Relaxed structures: amorphous Fe67Co18B8P7

A learned potential made each cell by melting and quenching, and DFT then relaxed it at 0 K.

A cell of the glass, with its volume free (B8Co17Fe65P7), relaxed in r2SCAN:
97
Lattice="10.3141 0 0 0 10.3141 0 0 0 10.3141" pbc="T T T"
Fe 6.655 3.245 0.053
Fe 7.15 0.786 0.217
P 0.731 0.417 0.254
Fe 9.044 2.257 0.632
Fe 9.419 6.603 0.628
Fe 0.307 4.38 0.676
Fe 4.628 5.2 0.68
B 2.504 4.874 1.147
Fe 5.627 7.562 1.118
Fe 5.075 1.334 1.253
Co 1.266 2.279 1.323
Fe 8.076 4.667 1.378
Fe 3.571 3.142 1.553
Fe 3.856 9.411 1.644
Fe 8.968 9.879 1.632
B 1.286 5.908 1.796
Fe 1.014 7.93 1.761
Fe 3.343 6.753 2.034
Fe 7.803 7.256 2.215
Fe 6.368 9.729 2.218
Fe 5.861 3.719 2.294
B 9.815 1.356 2.444
Co 0.976 10.221 2.385
Fe 7.558 1.77 2.636
Fe 2.955 1.086 2.696
Fe 9.584 3.385 2.699
Co 9.866 5.852 2.845
Co 1.654 4.125 2.907
B 4.699 8.099 2.968
Co 5.802 6.013 3.078
Co 7.693 4.543 3.629
Fe 2.575 8.549 3.561
P 8.166 9.074 3.641
Fe 3.911 4.442 3.708
Fe 5.044 1.979 3.77
Fe 0.887 2.183 3.913
Fe 1.685 6.199 3.909
Fe 0.005 8.198 3.995
Co 6.305 8.148 4.168
Fe 4.508 9.927 4.159
Fe 9.541 0.377 4.32
P 1.513 0.023 4.522
Fe 8.318 6.674 4.532
Co 4.158 7.068 4.639
Fe 10.178 4.475 4.79
Fe 6.918 0.436 4.897
Fe 2.925 1.699 5.112
Fe 8.685 2.491 5.052
Co 6.19 3.413 5.27
B 4.198 3.192 5.443
Fe 2.092 4.062 5.661
P 8.028 4.72 5.787
Co 2.079 7.241 5.849
Fe 6.214 6.455 5.948
Fe 4.223 5.142 6.05
Fe 8.131 8.654 5.965
Co 2.992 9.47 6.031
Fe 10.225 6.665 6.236
Fe 5.531 8.978 6.225
Fe 0.374 9.229 6.164
Fe 4.885 1.132 6.352
Co 0.684 2.085 6.411
P 6.974 1.872 6.714
Fe 9.106 0.714 6.931
Fe 9.833 4.131 7.178
Fe 4.072 7.323 7.162
P 2.727 1.08 7.379
Fe 8.039 6.226 7.449
Fe 3.603 3.134 7.496
Fe 6.677 4.125 7.645
B 1.513 3.611 7.698
Fe 2.231 5.599 7.702
Fe 9.201 8.533 7.995
Fe 6.989 10.095 7.988
Fe 1.617 8.004 8.073
Fe 3.922 9.553 8.175
Fe 1.007 -0.001 8.277
Fe 6.3 7.739 8.389
Fe 4.74 5.317 8.489
Fe 8.08 2.278 8.618
Co 10.188 6.352 8.629
Co 5.493 1.467 8.738
B 0.67 4.562 8.912
Fe 0.383 2.367 9.052
B 8.356 7.086 9.23
Fe 9.129 0.229 9.394
Co 8.795 4.447 9.36
P 4.532 3.214 9.629
Fe 3.97 7.383 9.621
Fe 2.42 3.848 9.661
Fe 3.002 1.234 9.968
Fe 6.844 5.932 10.033
Co 0.018 8.521 10.027
Fe 5.32 9.599 10.03
Fe 1.807 6.362 10.102
Fe 2.4 9.074 10.18
Co 7.647 8.644 10.281

A cell of the glass, with its volume free (B8Co19Fe69P7), relaxed in r2SCAN:
103
Lattice="10.526 0 0 0 10.526 0 0 0 10.526" pbc="T T T"
Co 9.143 4.358 0.04
Fe 6.154 1.554 0.227
Fe 5.379 9.459 0.294
Fe 0.565 2.962 0.452
Fe 2.684 4.964 0.528
B 7.636 3.09 0.602
Fe 6.84 5.007 0.561
P 2.779 2.674 0.66
Fe 9.13 6.579 0.891
Co 1.26 7.065 0.867
Co 6.494 7.219 0.913
Co 8.109 10.408 0.886
Fe 3.663 7.422 1.118
Fe 10.241 8.812 1.227
Fe 2.377 9.624 1.385
B 8.144 8.47 1.542
Fe 10.45 0.665 1.556
Fe 0.384 5.046 1.79
Fe 4.646 5.193 1.949
Fe 8.697 2.228 2.165
Fe 4.438 2.469 2.177
Fe 4.426 0.111 2.309
Fe 2.106 1.254 2.379
Fe 6.512 3.378 2.367
Fe 6.701 0.842 2.482
Co 8.609 4.903 2.567
B 5.335 7.132 2.59
B 1.96 8.014 2.605
Fe 6.422 8.937 2.637
P 0.309 2.891 2.694
Fe 2.412 3.718 2.796
Fe 2.376 6.016 2.954
Co 0.087 7.127 3.101
Co 8.274 7.417 3.192
Fe 4.006 8.463 3.224
Fe 8.93 9.829 3.198
Fe 6.58 5.624 3.315
Fe 0.93 9.599 3.522
Fe 10.379 1.219 4.067
Fe 4.334 6.29 4.349
Co 8.025 1.316 4.402
Fe 5.609 1.787 4.444
P 3.282 1.979 4.377
Fe 9.624 3.803 4.407
Fe 4.641 3.971 4.411
Fe 3.091 10.186 4.536
Co 5.6 10.015 4.555
Fe 7.349 3.576 4.664
Co 6.182 7.616 4.716
Fe 2.273 7.617 4.852
Fe 1.373 3.25 5.009
Fe 0.483 5.753 4.973
Co 8.511 5.921 5.006
Co 7.825 9.162 5.17
Fe 9.908 8.004 5.287
B 4.296 8.389 5.284
Co 2.672 5.301 5.709
Fe 6.235 5.387 5.737
Fe 1.566 0.945 5.917
P 1.215 9.26 5.851
Co 9.745 10.382 5.855
Fe 9.702 2.284 6.209
Fe 4.455 0.853 6.41
Fe 7.199 0.614 6.465
B 4.478 4.688 6.525
Co 6.024 3.094 6.612
Fe 3.199 3.007 6.694
Fe 5.797 9.14 6.738
Fe 4.465 6.903 6.894
Fe 7.335 7.116 6.859
Fe 8.304 4.508 6.996
Fe 3.252 9.198 6.967
Fe 0.865 4.594 7.149
B 1.106 2.514 7.183
Fe 9.801 6.609 7.215
Fe 1.767 7.087 7.283
Fe 8.66 8.949 7.685
P 8.111 2.079 7.85
Fe 0.707 9.295 7.994
Fe 2.621 0.819 8.132
Fe 10.474 1.014 8.169
Fe 3.27 4.997 8.243
Fe 5.827 5.078 8.158
Fe 4.882 2.291 8.514
Fe 9.998 3.28 8.546
Co 4.952 10.401 8.624
B 9.569 5.272 8.744
Fe 6.012 8.033 8.806
Fe 7.272 0.085 8.983
Fe 2.073 3.005 9.017
Fe 7.808 6.231 9.105
Co 7.195 3.465 9.186
Fe 10.341 7.555 9.422
Fe 2.929 9.041 9.441
Co 0.849 5.241 9.535
P 2.509 6.792 9.517
P 9.743 10.007 9.757
Fe 4.818 6.253 9.924
Fe 8.896 1.758 10.133
Fe 8.038 8.449 10.054
Fe 1.351 0.549 10.171
Fe 4.758 3.739 10.427
Co 3.772 0.892 10.484

A cell of the glass, with its volume free (B8Co17Fe65P7), relaxed in r2SCAN:
97
Lattice="10.2978 0 0 0 10.2978 0 0 0 10.2978" pbc="T T T"
Fe 2.022 5.803 0.033
Fe 5.181 1.464 0.132
Fe 1.299 3.396 0.358
Fe 3.861 3.765 0.369
B 0.067 4.941 0.44
Fe 7.344 0.808 0.537
Fe 2.715 1.558 0.503
B 9.558 3.342 0.5
Co 1.299 10.069 0.599
Fe 7.173 7.072 0.715
Fe 8.285 4.872 0.86
Fe 4.279 6.066 1.054
Fe 3.762 9.889 1.132
B 9.087 7.66 1.151
Fe 6.216 3.314 1.379
P 9.216 0.342 1.623
B 5.722 10.197 1.621
Co 0.214 6.42 1.71
Fe 2.424 7.787 1.741
Co 5.249 8.064 1.704
Fe 8.503 2.425 2.008
P 2.474 2.946 2.256
Fe 10.268 8.88 2.31
Fe 7.497 9.003 2.3
Co 10.245 4.024 2.383
Fe 2.113 5.263 2.401
Fe 4.494 1.677 2.535
Fe 0.702 1.428 2.649
Co 6.252 5.624 2.56
Fe 4.253 4.294 2.828
Co 8.444 6.718 2.871
P 2.152 9.758 2.869
Fe 6.812 0.96 3.063
P 8.167 4.418 3.101
Fe 3.95 6.867 3.427
Fe 4.791 9.531 3.521
Fe 1.2 7.336 3.701
Fe 6.379 3.169 3.888
Fe 8.996 0.466 3.982
Fe 1.411 3.378 4.192
Fe 6.302 7.377 4.279
Fe 10.041 5.491 4.416
Fe 9.198 8.275 4.419
Fe 2.899 0.861 4.558
Co 3.874 3.029 4.736
Fe 9.283 2.961 4.711
Fe 5.178 5.192 4.807
P 5.294 1.205 4.902
Fe 2.488 5.477 4.868
Fe 2.8 8.608 4.938
Co 6.977 9.564 4.974
P 0.585 1.13 5.071
Fe 7.576 5.204 5.127
Fe 7.516 1.332 6.026
Fe 4.124 7.037 6.109
Fe 0.753 7.229 6.053
Co 7.949 7.516 6.145
Co 5.927 3.194 6.221
Co 9.403 9.875 6.238
B 5.984 8.071 6.263
Co 4.569 9.725 6.262
Fe 1.865 2.572 6.352
Fe 0.86 4.611 6.544
Fe 1.9 0.025 6.645
Fe 3.864 4.442 6.654
Fe 3.97 1.766 6.984
B 2.468 6.007 6.96
Fe 9.042 5.727 7.062
Fe 6.115 5.816 7.064
Fe 9.967 1.869 7.213
Co 8.059 3.399 7.237
Fe 7.139 9.378 7.431
Fe 2.362 8.155 7.664
Fe 9.555 8.141 7.862
Fe 4.976 8.256 8.062
Fe 6.063 1.191 8.173
Co 1.004 6.239 8.318
Co 8.455 0.621 8.451
Fe 5.315 3.554 8.541
Fe 2.521 3.963 8.522
Fe 1.709 1.739 8.612
Fe 3.959 5.966 8.645
Co 7.215 7.266 8.637
Fe 0.555 9.959 8.592
Fe 10.085 3.941 8.79
P 7.752 5.004 8.806
Fe 3.552 10.282 8.795
B 3.791 2.176 9.049
Fe 7.683 2.858 9.658
Fe 9.315 6.457 9.673
B 5.387 7.212 9.849
Co 5.982 5.215 10.031
Fe 3.439 8.06 9.954
Fe 6.019 9.292 9.977
Fe 9.977 1.503 10.096
Fe 0.728 7.993 10.106
Fe 8.696 9.111 10.055

A cell of the glass, with its volume free (B8Co19Fe69P7), relaxed in r2SCAN:
103
Lattice="10.5119 0 0 0 10.5119 0 0 0 10.5119" pbc="T T T"
Fe 5.903 0.561 0.146
P 2.215 1.947 0.114
Fe 4.867 8.57 0.061
Co 9.835 5.325 0.156
Fe 8.936 3.093 0.496
Fe 8.347 0.567 0.627
Co 3.302 6.809 0.559
Fe 8.434 7.049 0.643
Fe 0.634 7.762 0.598
Co 0.198 1.725 1.082
Fe 6.691 2.733 1.079
Co 5.926 6.318 1.129
Fe 2.594 8.976 1.23
Fe 1.421 5.304 1.28
Fe 4.352 2.305 1.449
Co 10.483 10.045 1.354
Fe 6.928 8.945 1.468
Fe 7.75 4.88 1.922
Co 4.582 10.144 1.904
Co 2.088 3.156 1.992
B 5.545 4.3 2.009
Fe 2.292 0.697 2.235
Fe 3.726 5.254 2.243
P 9.322 8.326 2.204
Fe 6.534 0.756 2.517
Fe 10.331 3.782 2.526
Fe 10.057 6.215 2.524
Fe 4.726 7.674 2.544
Fe 8.603 2.125 2.83
Fe 2.202 7.071 2.873
Fe 7.396 7.236 3.215
Fe 0.868 9.015 3.277
Co 8.515 10.025 3.288
Fe 6.383 3.053 3.377
Fe 0.156 0.96 3.551
Fe 4.104 3.401 3.622
Co 1.781 4.826 3.774
Fe 5.735 5.517 3.843
Co 3.269 9.2 3.751
Fe 4.339 1.046 3.887
Fe 5.831 9.342 3.886
Co 8.252 4.916 4.155
Fe 1.959 2.509 4.314
Co 9.469 7.487 4.457
P 2.132 0.258 4.687
P 10.365 5.296 4.682
B 5.936 7.455 4.81
Fe 3.801 7.221 4.886
Fe 6.562 0.984 4.985
P 7.954 2.862 4.974
Fe 10.172 2.994 5.034
Fe 9 0.745 5.291
Fe 3.476 4.787 5.381
Fe 7.69 9.053 5.371
Fe 1.215 6.936 5.476
Fe 0.157 9.455 5.528
Fe 5.842 3.602 5.689
Co 4.692 10.046 5.895
Fe 7.42 6.557 5.956
Fe 3.651 2.198 6.11
Fe 2.5 8.826 6.295
Co 1.504 4.024 6.409
Co 5.245 5.911 6.393
Fe 1.061 1.093 6.52
Fe 8.909 4.582 6.469
P 9.305 7.816 6.626
B 7.386 0.114 6.76
Fe 8.158 2.116 7.107
Fe 2.774 6.395 7.248
Fe 5.726 1.609 7.263
Fe 4.846 8.039 7.278
P 10.396 2.861 7.463
Fe 9.536 10.103 7.529
B 1.281 9.822 7.643
Fe 3.211 0.258 7.697
Co 4.054 4.04 7.711
Fe 7.362 8.669 7.727
Fe 6.52 4.447 7.849
Fe 0.223 5.434 7.923
B 6.505 6.62 7.915
Fe 0.566 7.977 8.012
B 2.173 4.587 8.338
Co 8.597 6.47 8.299
Fe 2.17 2.408 8.353
Fe 5.347 9.988 8.563
Fe 8.938 3.934 8.743
Fe 7.652 0.426 8.756
Fe 4.626 6.233 9.044
Fe 2.822 8.503 8.979
Co 9.713 1.473 9.206
Fe 4.54 2.227 9.228
Fe 7.062 2.584 9.345
Fe 1.71 6.218 9.527
B 10.111 6.97 9.552
Co 6.696 7.525 9.671
Fe 9.103 8.919 9.734
Fe 0.973 10.264 9.69
Fe 0.682 3.602 9.866
B 6.982 9.458 9.919
Fe 7.381 5.151 10.003
Fe 3.49 0.177 10.223
Fe 2.985 4.168 10.239
Fe 5.247 4.345 10.421
